Relaxed structures: amorphous Zn68Ga20In12 oxide

A learned potential made each cell by melting and quenching, and DFT then relaxed it at 0 K.

A cell of the glass, with its volume free (Ga9In5O52Zn31), relaxed in r2SCAN+rVV10:
97
Lattice="10.6801 0 0 0 10.6801 0 0 0 10.6801" pbc="T T T"
O 1.179 0.414 0.043
Zn 2.766 7.206 0.331
O 10.592 3.082 0.393
O 3.705 1.896 0.48
Zn 6.477 4.651 0.645
Ga 10.451 7.638 0.561
O 8.338 0.954 0.669
O 3.795 9.361 0.737
Zn 10.033 0.081 0.801
Ga 2.884 0.289 0.88
Zn 3.474 4.212 0.87
Zn 7.194 10.142 1.024
Ga 0.757 4.539 1.138
O 8.39 4.651 1.173
O 10.619 6.135 1.677
O 7.001 8.26 1.734
O 10.233 9.046 1.656
In 5.346 2.17 1.752
In 8.878 2.622 1.898
O 5.068 4.716 1.95
O 5.82 0.158 2.236
O 2.102 3.787 2.205
O 2.746 6.989 2.246
Zn 4.995 9.045 2.203
O 10.258 1.114 2.608
O 2.268 0.311 2.67
Zn 1.208 2.114 2.727
Ga 9.185 5.502 2.88
O 7.106 2.61 3.048
Zn 4.336 6.26 3.056
Zn 0.497 10.085 3.082
O 10.071 3.875 3.163
Zn 1.208 6.745 3.297
O 7.476 5.639 3.607
Zn 7.104 7.605 3.578
O 4.509 2.355 3.738
O 5.119 7.97 3.819
Zn 6.122 4.152 3.862
Zn 6.384 1.105 3.957
Zn 2.866 3.92 4.107
O 10.124 6.766 4.162
Zn 3.152 1.124 4.3
O 4.435 5.024 4.646
O 1.659 2.484 4.694
O 0.206 9.461 4.837
Zn 10.462 3.051 4.899
O 1.765 5.54 4.851
O 6.053 10.676 5.321
O 7.811 7.614 5.428
Zn 7.899 5.622 5.596
Ga 9.445 8.453 5.627
In 4.721 9.101 5.581
Ga 0.253 5.95 5.828
O 3.06 10.619 5.774
Zn 3.311 6.213 5.853
O 6.785 3.994 5.958
O 9.6 4.671 5.96
O 2.958 8.045 6.034
Ga 1.625 9.313 6.037
O 9.7 2.052 6.409
Zn 4.941 3.857 6.463
O 0.094 7.629 6.711
O 8.894 9.739 6.911
Zn 5.561 0.803 6.983
Zn 7.877 2.794 6.986
Ga 9.972 0.47 7.326
O 3.993 5.282 7.376
Zn 2.691 1.103 7.475
O 4.37 2.247 7.475
O 5.505 9.408 7.5
O 1.012 10.382 7.468
Zn 10.345 3.672 7.63
O 0.78 5.339 7.736
O 7.16 1.238 7.989
Zn 7.373 9.822 8.029
O 1.481 2.642 8.369
Zn 0.134 7.022 8.557
O 8.729 3.612 8.715
In 2.46 4.552 8.665
Zn 5.074 5.824 8.962
O 3.288 10.674 9.031
O 9.804 0.955 9.109
Zn 1.581 9.746 9.256
Zn 4.793 2.371 9.437
In 4.696 9.192 9.419
Zn 7.968 1.923 9.649
O 4.008 7.277 9.577
Ga 0.541 1.928 9.791
O 4.202 4.204 9.766
O 6.763 5.905 9.826
Zn 8.636 5.094 9.883
O 9.289 7.002 9.922
O 6.817 9.351 9.881
O 1.125 8.028 9.979
O 6.358 2.724 10.632
O 1.885 5.31 10.564
Zn 7.331 7.574 10.584

A cell of the glass, with its volume free (Ga10In6O56Zn32), relaxed in r2SCAN+rVV10:
104
Lattice="10.8709 0 0 0 10.8709 0 0 0 10.8709" pbc="T T T"
Zn 6.627 4.972 0.037
O 1.966 4.139 0.101
Ga 5.071 0.861 0.339
O 3.184 1.003 0.29
O 10.368 8.676 0.278
Zn 9.502 3.819 0.479
O 5.544 9.954 0.563
O 2.15 9.123 0.742
O 10.079 5.743 0.821
Zn 7.918 1.586 0.979
In 3.761 4.686 1.037
O 0.076 2.7 1.355
Zn 0.898 4.832 1.629
In 4.046 8.959 1.59
O 7.123 7.972 1.686
O 6.019 1.589 1.83
O 5.73 4.988 1.799
O 2.45 6.096 1.918
Zn 0.553 9.163 1.963
O 9.047 0.208 2.054
O 8.364 3.134 2.112
Zn 2.781 1.267 2.251
O 3.217 3.112 2.44
Ga 10.583 1.29 2.477
Zn 9.552 6.398 2.628
Zn 8.25 9.276 2.593
O 1.158 0.176 2.66
O 3.846 10.598 2.913
In 6.22 6.66 3.045
In 6.551 3.433 3.087
O 9.898 8.29 3.059
O 4.369 7.697 3.175
O 0.042 5.046 3.336
Zn 5.641 0.31 3.436
O 8.001 5.526 3.52
Ga 2.647 7.074 3.476
Zn 9.46 3.746 3.675
Zn 2.829 4.129 3.935
O 1.543 8.547 3.865
O 7.138 10.1 4.054
Zn 8.531 0.69 4.158
O 10.122 1.872 4.198
Zn 2.478 10.333 4.289
O 5.127 4.068 4.513
O 7.339 2.202 4.744
O 2.429 5.811 4.771
Ga 10.669 8.476 4.827
O 4.743 0.972 5.082
O 6.152 6.609 5.099
Zn 0.375 5.369 5.255
O 9.589 10.027 5.328
Ga 4.464 2.666 5.543
Zn 8.356 5.893 5.462
O 9.637 4.286 5.649
O 9.996 6.962 5.633
O 2.762 3.326 5.791
Zn 7.783 9.602 5.922
O 2.112 0.181 6.025
Zn 9.998 2.522 6.138
O 4.128 8.979 6.145
Zn 5.923 4.941 6.254
Ga 5.332 7.631 6.35
Zn 5.158 10.527 6.385
Zn 0.156 10.645 6.5
Ga 7.076 2.065 6.581
Zn 2.986 5.288 6.561
O 0.727 8.745 6.671
O 6.852 0.268 7.047
Zn 2.029 1.897 7.032
O 5.532 3.071 7.069
O 1.158 5.431 7.141
O 6.826 8.44 7.068
Zn 2.503 9.392 7.135
O 7.495 5.554 7.215
O 4.518 6.185 7.339
O 0.131 1.457 7.352
Zn 0.114 7.102 7.493
O 8.528 2.495 7.571
In 8.733 4.454 8.422
Zn 7.808 7.473 8.405
O 2.67 2.861 8.57
O 9.547 6.651 8.779
Zn 4.595 2.893 8.921
Zn 7.072 0.164 9.029
In 1.431 4.571 9.01
O 2.82 9.498 8.997
Zn 10.025 1.698 9.053
Zn 4.939 6.279 9.24
O 10.468 3.642 9.364
O 5.618 1.375 9.562
O 1.248 6.682 9.588
O 7.651 9.243 9.688
O 6.757 6.688 9.892
O 8.585 0.908 10.144
O 4.778 4.499 10.057
Zn 2.657 7.824 10.092
O 0.59 0.659 10.156
O 7.922 3.846 10.243
Ga 2.089 10.521 10.316
Ga 10.441 7.008 10.399
Zn 9.288 10.081 10.635
Zn 1.452 2.288 10.806
O 4.469 7.524 10.777
Ga 6.439 8.332 10.824

A cell of the glass, with its volume free (Ga9In5O52Zn31), relaxed in r2SCAN+rVV10:
97
Lattice="10.6839 0 0 0 10.6839 0 0 0 10.6839" pbc="T T T"
Zn 1.349 2.484 0.253
O 0.222 4.098 0.422
O 5.842 8.297 0.41
O 8.202 4.615 0.67
Ga 4.479 2.253 0.911
O 4.643 0.438 0.993
Zn 9.733 0.418 1.107
Zn 6.322 4.682 1.176
O 9.057 7.424 1.26
Zn 7.623 8.969 1.309
O 2.78 2.698 1.511
In 1.707 5.24 1.458
Ga 0.066 8.157 1.494
Zn 7.394 1.661 1.608
O 5.841 2.912 2.026
Zn 9.6 3.868 2.007
Zn 5.345 7.634 2.205
O 0.077 9.845 2.158
O 9.244 1.931 2.27
O 1.253 7.068 2.313
O 5.976 5.898 2.602
O 7.157 0.064 2.688
In 5.113 10.526 2.906
O 3.112 4.986 3.023
O 4.104 8.787 3.041
Zn 7.913 6.473 3.063
O 0.547 4.238 3.2
O 7.248 8.217 3.157
O 8.714 4.882 3.441
In 2.233 3.069 3.555
Zn 0.685 10.165 3.921
Zn 5.982 2.731 3.988
Zn 4.758 5.479 4.01
Zn 1.993 6.304 4.064
Zn 9.045 1.682 4.186
O 1.667 1.16 4.318
Zn 7.834 9.624 4.3
O 4.728 1.182 4.402
Ga 10.02 4.845 4.77
Zn 3.532 8.555 4.847
O 9.536 10.497 4.854
O 1.566 8.876 5.066
O 7.352 1.995 5.182
O 5.214 4.019 5.164
O 3.708 6.655 5.193
O 0.564 6.177 5.333
O 9.931 2.988 5.397
Zn 3.043 0.576 5.51
O 2.227 3.571 5.633
Zn 0.886 2.225 6.032
O 8.729 5.288 6.117
O 6.999 9.657 6.104
O 4.12 9.824 6.219
Ga 3.906 3.492 6.321
Ga 0.844 7.705 6.31
In 5.862 0.776 6.352
Ga 9.941 10.26 6.639
In 8.177 3.345 6.717
O 3.971 1.734 6.939
O 0.77 0.625 7.097
Zn 3.944 6.393 7.074
O 10.148 8.519 7.24
O 2.207 7.471 7.626
Ga 6.553 8.747 7.637
Zn 8.625 6.216 7.728
O 6.687 2.132 7.848
O 4.332 4.582 7.774
Zn 3.44 9.033 7.821
O 5.046 7.699 8.068
O 8.969 0.116 8.16
O 9.662 3.027 8.379
O 7.416 4.619 8.393
Zn 10.549 1.364 8.673
Zn 3.235 1.527 8.712
O 7.745 7.705 8.662
O 6.074 10.253 8.687
Ga 5.843 3.723 8.808
O 1.923 3.01 9.046
Zn 0.388 4.248 9.027
O 10.213 6.002 8.991
Ga 7.49 0.675 9.195
Zn 9.299 8.924 9.23
Zn 1.248 7.003 9.266
O 3.186 10.289 9.301
Zn 3.385 4.444 9.551
Zn 5.949 6.886 9.71
O 4.521 2.67 9.79
Zn 8.434 3.534 9.794
O 5.41 5.099 10.186
Zn 1.536 10.018 10.16
O 2.404 5.866 10.286
O 0.41 8.495 10.273
Zn 4.951 9.843 10.276
O 7.389 2.02 10.419
O 0.448 0.875 10.455
O 8.419 10.12 10.628
Zn 9.251 6.045 10.662

A cell of the glass, with its volume free (Ga8In6O52Zn31), relaxed in r2SCAN+rVV10:
97
Lattice="10.6202 0 0 0 10.6202 0 0 0 10.6202" pbc="T T T"
O 2.948 3.615 0.076
O 6.516 6.667 0.07
O 9.708 6.891 0.405
Zn 4.992 7.616 0.719
Zn 9.776 5.019 0.831
Zn 7.888 7.623 0.881
Zn 2.934 1.895 0.975
O 8.091 1.521 1.249
O 8.032 4.245 1.242
O 8.714 9.341 1.166
O 0.902 1.877 1.402
In 2.677 5.26 1.442
O 1.257 9.237 1.393
O 3.977 9.049 1.568
Zn 6.482 5.369 1.69
Zn 10.287 8.208 1.713
O 4.611 5.981 1.843
O 0.597 4.938 2.118
Zn 0.572 0.245 2.333
O 4.06 1.281 2.405
Zn 8.009 10.61 2.514
Zn 7.871 2.853 2.675
O 7.138 7.045 2.671
O 2.308 6.949 2.932
Ga 2.555 8.81 2.856
Zn 4.902 10.231 2.912
In 0.906 3.168 3.131
O 2.963 3.823 3.091
O 6.102 3.641 3.418
Ga 4.419 2.723 3.472
O 9.692 10.596 3.517
Zn 4.299 6.83 3.563
O 9.966 7.619 3.58
Zn 0.707 6.207 3.675
O 6.576 10.396 3.691
O 1.725 10.17 3.849
O 9.387 2.999 3.87
Ga 8.202 7.248 4.111
O 3.962 8.7 4.201
Zn 10.519 9.294 4.703
Zn 9.853 1.381 4.877
O 1.125 2.158 4.934
Ga 6.293 4.741 4.92
O 7.939 5.575 4.998
Zn 2.583 0.863 5.06
O 4.266 1.851 5.127
O 5.077 6.136 5.159
Zn 9.377 4.383 5.258
O 0.578 5.167 5.28
O 7.897 8.367 5.576
Zn 6.777 10.141 5.573
Zn 6.076 7.474 6.114
O 0.88 8.452 6.108
In 3.179 8.773 6.17
O 9.714 0.295 6.416
Zn 1.076 3.436 6.363
O 5.672 3.955 6.446
O 6.987 1.202 6.522
Ga 5.41 2.126 6.582
Zn 0.916 6.568 6.619
O 5.237 9.181 6.657
O 2.494 0.015 6.841
Zn 3.988 4.986 6.841
O 9.697 3.413 6.96
O 2.901 6.79 7.025
Zn 8.672 1.67 7.375
Zn 8.652 7.866 7.428
O 2.401 3.958 7.557
In 0.524 10.028 7.68
O 10.001 6.321 7.906
O 6.869 7.271 7.88
O 4.566 2.043 8.212
Zn 2.772 1.356 8.327
Ga 9.407 4.59 8.385
Zn 5.792 8.832 8.521
O 4.552 5.424 8.748
O 9.452 9.095 8.729
O 0.945 1.107 8.874
Ga 3.208 6.807 8.887
O 1.579 8.561 8.913
Zn 6.494 5.751 8.986
O 7.738 4.288 9.053
Zn 1.738 4.332 9.319
O 8.757 1.738 9.356
Zn 4.549 3.645 9.504
Zn 0.111 7.442 9.503
O 4.218 8.188 9.564
O 10.49 4.035 9.83
O 6.435 10.099 9.765
Zn 5.329 0.997 9.871
In 8.427 10.413 10.046
O 1.997 6.163 10.138
O 3.419 0.667 10.161
Zn 0.025 2.076 10.208
In 2.683 9.432 10.438
Ga 7.645 2.921 10.477
O 5.83 2.726 10.592

A cell of the glass, with its volume free (Ga10In6O56Zn32), relaxed in r2SCAN+rVV10:
104
Lattice="10.8578 0 0 0 10.8578 0 0 0 10.8578" pbc="T T T"
Ga 2.774 3.202 0.246
Zn 1.826 8.869 0.23
O 4.182 2.012 0.251
O 6.925 1.959 0.414
O 2.372 10.793 0.446
Zn 5.201 5.43 0.684
Zn 0.726 0.986 0.774
O 3.273 4.881 0.766
Zn 8.688 2.226 1.064
O 1.256 2.828 1.265
O 8.999 4.185 1.348
O 8.983 9.461 1.4
In 0.233 4.66 1.636
Zn 9.17 7.593 1.623
Ga 5.88 8.254 1.6
Zn 5.865 2.88 1.702
Zn 4.013 0.62 1.758
Zn 2.748 6.462 1.797
O 4.64 6.947 1.884
O 1.806 8.205 2.034
O 5.89 4.626 2.41
O 7.349 7.322 2.416
O 5.189 9.822 2.351
Zn 7.68 5.316 2.494
O 10.302 6.371 2.531
O 0.273 0.351 2.571
O 8.275 1.639 2.85
Zn 1.822 10.064 2.853
Zn 9.372 10.672 2.928
O 5.351 1.578 2.985
Zn 6.662 0.21 3.057
O 2.834 0.93 3.342
Zn 1.228 2.016 3.398
O 0.52 3.874 3.836
Zn 4.945 6.145 3.809
O 2.945 5.935 3.878
Zn 1.686 7.504 3.952
O 7.942 10.08 3.997
O 8.272 4.483 4.227
Zn 4.439 9.414 4.219
Ga 7.742 2.643 4.28
Zn 9.974 5.634 4.263
Zn 7.55 8.275 4.301
O 2.503 9.178 4.491
Zn 4.292 1.77 4.613
O 5.604 7.973 4.684
O 0.54 6.587 5.215
O 0.698 1.135 5.261
O 8.58 6.922 5.313
O 6.235 2.554 5.377
Zn 10.578 2.932 5.429
In 2.012 4.956 5.53
O 8.907 2.04 5.621
O 5.721 5.511 5.602
O 4.248 0.033 5.736
Zn 9.878 0.337 5.797
O 3.21 3.105 5.833
Ga 7.554 5.44 5.768
In 2.142 10.692 5.946
Zn 4.935 3.863 6.235
O 9.221 9.523 6.336
In 10.252 7.803 6.507
Zn 5.906 7.764 6.58
O 0.629 3.855 6.825
Zn 7.453 2.668 6.981
O 1.163 9.074 7.001
O 6.685 9.697 6.951
O 8.193 4.477 7.177
O 2.684 5.936 7.318
Ga 5.057 10.35 7.326
Zn 2.487 7.809 7.484
Zn 2.042 2.647 7.552
O 4.357 8.578 7.7
Ga 8.207 10.423 7.735
Zn 10.063 4.768 7.831
O 9.961 0.562 7.914
O 2.064 0.715 7.991
O 6.786 6.801 8.021
O 5.61 3.545 8.078
O 10.501 6.607 8.125
O 7.55 1.335 8.354
Zn 0.561 10.293 8.433
Ga 6.091 5.222 8.675
O 4.806 0.399 8.866
Zn 9.396 1.988 9.036
O 2.39 3.439 9.304
O 8.33 9.488 9.319
In 2.452 5.553 9.409
In 5.896 2.014 9.549
O 9.645 3.807 9.484
O 4.586 5.994 9.52
Zn 7.529 7.777 9.54
Ga 4.54 7.869 9.461
Zn 3.104 0.605 9.655
O 2.689 7.852 9.686
Zn 10.655 7.207 9.922
O 0.163 9.204 10.048
O 6.763 4.776 10.36
Ga 8.588 4.887 10.511
O 8.839 6.745 10.622
O 5.907 8.368 10.582
Ga 9.434 10.071 10.632
O 9.831 1.045 10.794
O 0.892 5.875 10.846

A cell of the glass, with its volume free (Ga9In5O52Zn31), relaxed in r2SCAN+rVV10:
97
Lattice="10.633 0 0 0 10.633 0 0 0 10.633" pbc="T T T"
Zn 4.596 2.887 0.366
Zn 0.273 9.124 0.466
Zn 5.071 0.066 0.557
Zn 6.008 7.917 0.622
O 0.473 0.501 0.656
Zn 7.177 4.446 0.714
O 4.356 8.908 0.745
Zn 9.956 2.432 0.796
Ga 1.967 4.054 0.932
O 1.801 7.926 0.858
Ga 2.227 0.987 1.025
O 9.5 7.775 1.216
O 9.02 4.153 1.27
O 8.274 1.381 1.379
O 7.038 6.38 1.366
O 2.667 2.582 1.933
O 5.559 3.8 2.066
O 7.024 9.11 2.144
O 5.371 1.094 2.238
O 1.2 5.162 2.204
Zn 0.486 7.029 2.152
Zn 8.518 10.284 2.214
Zn 6.932 2.35 2.525
In 3.149 8.562 2.541
O 2.459 10.52 2.473
Zn 5.533 5.643 2.626
Ga 9.996 4.516 2.774
O 3.908 6.664 2.878
In 8.075 7.387 2.965
O 10.599 2.81 3.146
Zn 4.314 2.638 3.218
Zn 5.826 10.125 3.334
O 9.7 6.114 3.568
Zn 0.931 10.126 3.618
O 9.711 10.552 3.643
Zn 2.572 5.561 3.711
O 1.228 8.138 3.65
Zn 1.677 2.387 3.836
O 7.797 2.874 4.114
O 6.401 6.56 4.094
Zn 9.356 1.79 4.217
O 2.899 3.766 4.3
O 4.322 9.288 4.342
O 6.789 0.089 4.898
Zn 4.682 7.326 4.928
O 8.65 8.222 4.899
O 1.866 0.804 5.009
Zn 10.556 7.737 5.082
O 4.737 2.213 5.164
Zn 3.79 0.377 5.347
Zn 6.671 2.012 5.393
O 3.333 6.035 5.564
Zn 8.612 10.075 5.579
Zn 7.471 6.865 5.668
O 9.687 1.182 6.086
In 3.987 3.98 6.123
Zn 5.954 9.539 6.269
Ga 0.725 0.461 6.448
O 0.442 9.285 6.469
O 0.165 6.578 6.649
O 5.786 7.692 6.588
Zn 1.936 5.931 6.863
O 7.834 5.718 7.092
O 4.482 0.141 7.208
O 6.995 2.412 7.293
O 7.575 10.095 7.315
Zn 8.96 2.357 7.462
O 10.144 3.856 7.58
O 2.563 4.179 7.687
Ga 9.558 5.567 7.712
O 5.089 4.842 7.822
Zn 6.168 0.784 7.971
O 1.369 1.245 8.021
In 0.624 8.135 8.243
Zn 6.766 3.936 8.425
In 6.277 6.698 8.352
Zn 1.08 3.244 8.517
Zn 3.114 0.307 8.581
O 2.253 6.67 8.748
Ga 3.604 5.322 8.981
Zn 8.12 9.51 9.001
O 2.241 9.316 9.127
O 9.953 6.629 9.195
Zn 0.075 0.638 9.352
O 9.096 1.755 9.36
O 10.006 9.459 9.367
O 7.531 5.311 9.612
O 4.636 6.848 9.721
O 7.308 7.964 9.745
O 6.502 0.102 9.824
Ga 3.113 7.966 10.064
O 6.374 2.931 10.198
Ga 7.558 1.519 10.31
O 3.59 1.162 10.362
O 0.873 3.125 10.445
Ga 8.583 6.74 10.458
O 3.473 4.416 10.583
